Relaxed surfaces of Ti5Si2Sb (I4/mcm)

Miller indices refer to the conventional cell with roughly a = 6.5 Å, c = 11.9 Å. A slab's termination, or an adsorbate's site, needn't be the most stable one. Unless it was free, the lattice is the bulk crystal's, which may come from another functional.

A (001) slab (4 Sb, 8 Si and 20 Ti atoms), relaxed in PBEsol:
32
Lattice="6.5679 0 0 0 6.5679 0 0 0 26.6366" pbc="T T F"
Sb 0 0 7.424
Ti 2.182 1.145 8.712
Ti 5.423 2.182 8.712
Ti 1.145 4.386 8.712
Ti 4.386 5.423 8.712
Ti 3.284 3.284 10.322
Ti 0 0 10.35
Si 4.136 0.849 10.353
Si 0.849 2.431 10.353
Si 5.719 4.136 10.353
Si 2.431 5.719 10.353
Ti 2.193 1.078 12.037
Ti 5.49 2.193 12.037
Ti 1.078 4.375 12.037
Ti 4.375 5.49 12.037
Sb 0 0 13.338
Sb 3.284 3.284 13.299
Ti 4.362 1.091 14.6
Ti 1.091 2.206 14.6
Ti 5.477 4.362 14.6
Ti 2.206 5.477 14.6
Ti 0 0 16.315
Si 2.435 0.852 16.283
Si 5.715 2.435 16.283
Ti 3.284 3.284 16.286
Si 0.852 4.133 16.283
Si 4.133 5.715 16.283
Ti 4.429 1.102 17.925
Ti 1.102 2.139 17.925
Ti 5.466 4.429 17.925
Ti 2.139 5.466 17.925
Sb 3.284 3.284 19.213

A (001) slab (4 Sb, 8 Si and 20 Ti atoms), relaxed in PBEsol with the first 16 atoms held:
32
Lattice="6.5679 0 0 0 6.5679 0 0 0 25.3503" pbc="T T F"
Ti 0 0 10.334
Si 2.416 0.868 10.334
Si 5.7 2.416 10.334
Ti 3.284 3.284 10.334
Si 0.868 4.152 10.334
Si 4.152 5.7 10.334
Ti 4.359 1.075 12.032
Ti 1.075 2.209 12.032
Ti 5.493 4.359 12.032
Ti 2.209 5.493 12.032
Sb 0 0 13.318
Sb 3.284 3.284 13.318
Ti 2.209 1.075 14.605
Ti 5.493 2.209 14.605
Ti 1.075 4.359 14.605
Ti 4.359 5.493 14.605
Sb 0 0 7.381
Sb 3.284 3.284 7.381
Ti 4.405 1.121 8.658
Ti 1.121 2.163 8.658
Ti 5.446 4.405 8.658
Ti 2.163 5.446 8.658
Ti 0 0 16.325
Si 4.136 0.852 16.284
Si 0.852 2.432 16.284
Ti 3.284 3.284 16.325
Si 5.716 4.136 16.284
Si 2.432 5.716 16.284
Ti 2.169 1.115 17.914
Ti 5.453 2.169 17.914
Ti 1.115 4.399 17.914
Ti 4.399 5.453 17.914

A (114) slab (10 Sb, 20 Si and 50 Ti atoms), relaxed in PBEsol with the first 32 atoms held:
80
Lattice="9.2885 0 0 4.6442 11.0407 0 0 0 27.5991" pbc="T T F"
Si 6.966 5.532 11.447
Ti 2.322 2.302 11.505
Ti 6.966 8.045 11.851
Si 3.55 4.499 12.111
Si 10.383 4.499 12.111
Ti 6.966 0.953 12.371
Ti 11.611 6.696 12.717
Si 6.966 3.466 12.775
Ti 5.446 10.715 13.193
Ti 8.487 10.715 13.193
Ti 4.644 2.545 13.366
Ti 9.288 2.545 13.366
Sb 4.644 8.066 13.366
Sb 9.288 8.066 13.366
Ti 5.446 5.417 13.539
Ti 8.487 5.417 13.539
Si 2.322 1.625 13.958
Ti 11.611 9.435 14.015
Ti 2.322 4.137 14.361
Si 5.739 0.592 14.622
Si 8.194 0.592 14.622
Ti 6.966 8.087 14.882
Ti 6.966 2.789 15.228
Si 6.966 10.6 15.285
Ti 3.843 6.807 15.704
Ti 10.09 6.807 15.704
Sb 4.644 4.159 15.877
Sb 9.288 4.159 15.877
Ti 4.644 9.679 15.877
Ti 9.288 9.679 15.877
Ti 0.801 1.51 16.05
Ti 3.843 1.51 16.05
Ti 6.966 8.989 7.532
Si 2.322 0.424 7.597
Sb 4.691 4.847 8.31
Sb 9.242 4.847 8.31
Ti 3.992 7.505 8.301
Ti 9.941 7.505 8.301
Ti 4.702 10.408 8.359
Ti 9.231 10.408 8.359
Si 11.611 9.45 8.732
Ti 1.054 2.258 8.773
Ti 3.591 2.258 8.773
Ti 6.966 6.289 9.074
Ti 6.966 0.858 9.438
Si 5.754 8.505 9.675
Si 8.178 8.505 9.675
Ti 2.322 4.821 9.803
Ti 6.966 10.701 10.131
Si 11.611 7.374 10.233
Ti 5.404 3.567 10.7
Ti 8.528 3.567 10.7
Ti 4.652 6.47 10.825
Ti 9.281 6.47 10.825
Sb 4.645 0.912 10.887
Sb 9.288 0.912 10.887
Ti 10.145 9.343 11.001
Ti 13.076 9.343 11.001
Ti 6.966 5.525 16.513
Si 11.611 8.772 16.484
Ti 6.966 0.286 16.933
Si 5.759 7.685 17.104
Si 8.174 7.685 17.104
Ti 2.322 4.132 17.318
Si 11.611 6.646 17.713
Ti 6.966 9.89 17.652
Ti 5.375 2.85 18.173
Ti 8.557 2.85 18.173
Ti 4.658 5.766 18.416
Ti 9.275 5.766 18.416
Sb 4.627 0.156 18.452
Sb 9.305 0.156 18.452
Ti 3.892 8.497 18.514
Ti 10.041 8.497 18.514
Ti 2.322 1.746 18.676
Si 6.966 4.656 18.978
Ti 6.966 7.146 19.269
Si 3.51 3.825 19.633
Si 10.423 3.825 19.633
Ti 11.611 6.118 20.046

A (105) slab (10 Sb, 20 Si and 50 Ti atoms), relaxed in PBEsol with the first 33 atoms held:
80
Lattice="6.5679 0 0 -3.284 17.4709 0 0 0 27.2534" pbc="T T F"
Sb 3.284 8.184 11.383
Si 0.868 16.192 11.647
Ti 4.359 3.647 11.663
Ti 2.209 10.699 11.837
Ti 3.284 15.376 11.944
Ti 1.075 2.582 12.051
Ti -1.075 9.634 12.225
Si -0.868 14.56 12.241
Sb 0 5.097 12.505
Ti 5.493 0.561 12.785
Si 2.416 13.105 12.769
Ti 1.075 7.612 12.959
Ti 0 12.289 13.066
Ti -1.075 16.966 13.172
Ti 4.359 6.547 13.346
Si 4.152 11.473 13.362
Sb 3.284 2.011 13.627
Si 0.868 10.019 13.891
Ti 1.075 14.945 13.907
Ti 2.209 4.526 14.081
Ti 3.284 9.203 14.188
Ti -2.209 13.88 14.294
Ti 5.493 3.461 14.468
Si -0.868 8.387 14.484
Sb 3.284 16.395 14.749
Si 2.416 6.932 15.013
Ti 2.209 11.859 15.029
Ti 1.075 1.439 15.203
Ti 0 6.117 15.309
Ti -1.075 10.794 15.416
Ti 4.359 0.374 15.59
Si 4.152 5.301 15.606
Sb 0 13.309 15.87
Ti 5.328 5.393 7.537
Ti 2.298 4.558 7.871
Sb 3.316 0.103 8.042
Si -0.876 7.934 8.192
Ti 4.392 2.628 8.546
Ti 3.293 7.156 8.555
Si 0.837 6.393 8.774
Ti 1.145 1.551 8.916
Sb 3.324 14.385 9.164
Ti 4.564 9.647 9.518
Si 4.124 4.977 9.561
Ti 2.164 16.839 9.63
Ti -0.003 4.11 9.678
Ti 0.918 8.662 9.978
Ti -1.096 15.915 9.977
Si 2.428 3.329 10.057
Sb 0.068 11.309 10.201
Si 5.714 1.813 10.521
Ti -1.036 6.815 10.569
Ti 3.277 1.022 10.834
Ti 1.153 13.788 10.756
Ti 2.135 5.741 10.91
Si 0.85 0.206 11.118
Ti -2.152 12.75 11.098
Si 0.847 3.811 16.128
Ti 1.127 8.736 16.161
Ti -1.153 15.752 16.343
Ti 3.278 3.013 16.446
Ti 4.433 7.704 16.494
Ti 2.251 14.682 16.691
Si 5.721 2.212 16.752
Sb 3.352 10.187 17.057
Si 2.424 0.689 17.181
Ti 2.187 5.572 17.227
Ti -2.362 12.843 17.293
Ti 5.438 4.624 17.588
Ti 3.275 17.4 17.576
Ti 1.295 11.866 17.742
Si 0.836 16.516 17.678
Sb 0.029 7.068 18.101
Ti 1.213 2.496 18.308
Si -2.45 15.127 18.49
Ti 4.344 1.388 18.702
Ti 0.012 14.347 18.703
Si 2.411 13.579 19.075
Ti -0.961 16.976 19.392
Ti 2.024 16.131 19.71

A (103) slab (8 Sb, 16 Si and 40 Ti atoms), relaxed in PBEsol with the first 25 atoms held:
64
Lattice="6.5679 0 0 -3.284 11.5187 0 0 0 28.401" pbc="T T F"
Ti 0 6.185 11.648
Ti -1.075 8.954 11.956
Si 2.416 5.442 12.098
Ti 5.493 1.577 12.455
Ti 2.209 7.984 12.543
Sb 3.284 10.54 12.499
Si -0.868 4.119 12.9
Ti 2.209 0.607 13.042
Ti 3.284 3.376 13.35
Ti 4.359 6.145 13.657
Si 0.868 2.634 13.8
Ti 1.075 5.175 14.245
Sb 0 7.731 14.2
Ti 1.075 10.287 14.156
Si 4.152 1.31 14.601
Ti -2.209 9.317 14.743
Ti 0 0.567 15.051
Ti 5.493 3.336 15.359
Si -0.868 11.343 15.501
Ti 2.209 2.367 15.946
Sb 3.284 4.922 15.902
Ti 2.209 7.478 15.858
Si 2.416 10.02 16.303
Ti -1.075 6.508 16.445
Ti 0 9.277 16.753
Sb 3.231 7.518 7.397
Ti -2.058 9.944 7.52
Si 0.887 1.015 7.715
Ti 1.051 9.135 8.031
Ti 3.283 0.301 8.22
Si 2.455 11.13 8.592
Ti 2.015 2.948 8.705
Sb -0.094 4.718 9.018
Ti -1.145 7.307 9.103
Ti 5.692 2.065 9.373
Ti 2.131 6.281 9.629
Si -0.826 9.829 9.596
Ti 3.292 9.034 9.938
Ti 1.062 0.317 10.257
Si 0.862 8.291 10.423
Sb 3.316 1.817 10.804
Ti 4.366 4.368 10.788
Ti 1.159 10.832 10.799
Si 4.123 6.923 11.201
Ti 1.058 3.395 11.284
Ti 4.339 0.545 17.121
Si 4.125 8.536 17.202
Sb 0.034 2.115 17.599
Ti 1.143 4.622 17.585
Ti -2.201 11.082 17.625
Si 0.855 7.163 17.964
Ti 4.328 3.606 18.143
Ti 3.283 6.448 18.48
Ti 2.129 9.156 18.731
Si -0.846 5.619 18.762
Ti 2.386 1.9 19.081
Ti -1.128 8.111 19.297
Sb -0.089 10.73 19.407
Ti 5.246 1.062 19.694
Si 2.44 4.383 19.804
Ti -0.018 3.68 20.179
Ti 0.968 6.355 20.345
Si 4.151 2.997 20.699
Ti 4.515 5.608 20.83
